Relaxed point defects in NaBiO3 (R3c)

Each is one defect in a periodic cell, named by the atoms that it adds and removes. Nearby atoms may have rearranged, and its site needn't be the most stable one. Unless it was free, the lattice is the bulk crystal's, which may come from another functional.

One O vacancy (Bi16Na16O47), relaxed in r2SCAN:
79
Lattice="5.6735 9.8267 0 5.6735 -9.8267 0 0 6.5511 -9.4454" pbc="T T T"
O 5.434 -1.784 -8.655
O 5.945 1.111 -8.653
O 2.609 3.16 -8.67
O 8.3 3.161 -8.717
O 6.039 4.984 -8.687
O 3.166 6.018 -8.693
O 8.697 6.03 -8.716
O 5.481 8.1 -8.716
O 3.234 9.918 -8.726
O 8.878 9.918 -8.71
O 5.916 10.953 -8.687
O 5.942 14.919 -8.626
Na 2.045 8.025 -8.489
Na 4.857 3.081 -8.182
Na 7.696 8.015 -8.2
Na 4.859 12.923 -8.213
Bi 4.851 -0.212 -7.382
Bi 7.689 4.719 -7.373
Bi 4.855 9.628 -7.388
Bi 2.027 4.672 -7.35
O 6.702 -0.671 -6.418
O 3.622 8.173 -6.396
O 3.651 -1.566 -6.348
O 4.315 1.448 -6.279
O 0.757 3.256 -6.325
O 6.535 3.357 -6.319
O 3.827 4.28 -6.256
O 9.46 4.354 -6.346
O 7.095 6.432 -6.329
O 6.609 9.302 -6.313
O 4.2 11.265 -6.296
Na 4.776 -3.484 -5.904
Na 7.647 1.441 -5.919
Na 4.861 6.299 -5.89
Na 2.047 1.434 -5.842
Bi 10.515 3.041 -5.015
Bi 4.893 3.067 -4.975
Bi 7.676 7.993 -5.016
Bi 7.786 -1.673 -4.924
O 5.948 -2.233 -4.147
O 3.162 6.595 -4.064
O 5.471 -5.014 -4.045
O 2.593 -0.148 -3.958
O 8.386 -0.013 -3.964
O 6.081 1.666 -3.987
O 3.088 2.712 -3.963
O 8.898 6.627 -4.009
O 5.883 7.652 -3.994
O 8.746 2.79 -3.947
O 5.463 4.795 -3.927
O 6.031 11.554 -3.912
Na 4.838 -0.22 -3.523
Na 2.026 4.68 -3.468
Na 7.698 4.76 -3.494
Na 4.927 9.654 -3.458
Bi 4.866 -3.489 -2.684
Bi 4.859 6.365 -2.653
Bi 2.027 1.443 -2.645
Bi 7.7 1.502 -2.618
O 4.322 -1.754 -1.679
O 4.207 8.092 -1.693
O 3.669 -4.827 -1.618
O 6.641 -3.81 -1.643
O 6.541 0.065 -1.648
O 3.815 1.114 -1.636
O 9.479 1.152 -1.595
O 1.439 3.145 -1.564
O 7.063 3.204 -1.624
O 3.651 5.001 -1.65
O 6.624 6.081 -1.565
O 0.859 0.1 -1.548
Na 4.871 -6.718 -1.124
Na 2.071 -1.796 -1.108
Na 7.674 -1.845 -1.085
Na 4.837 3.108 -1.135
Bi 7.697 -5.09 -0.291
Bi 4.885 -0.179 -0.308
Bi 10.482 -0.197 -0.305
Bi 7.689 4.743 -0.284
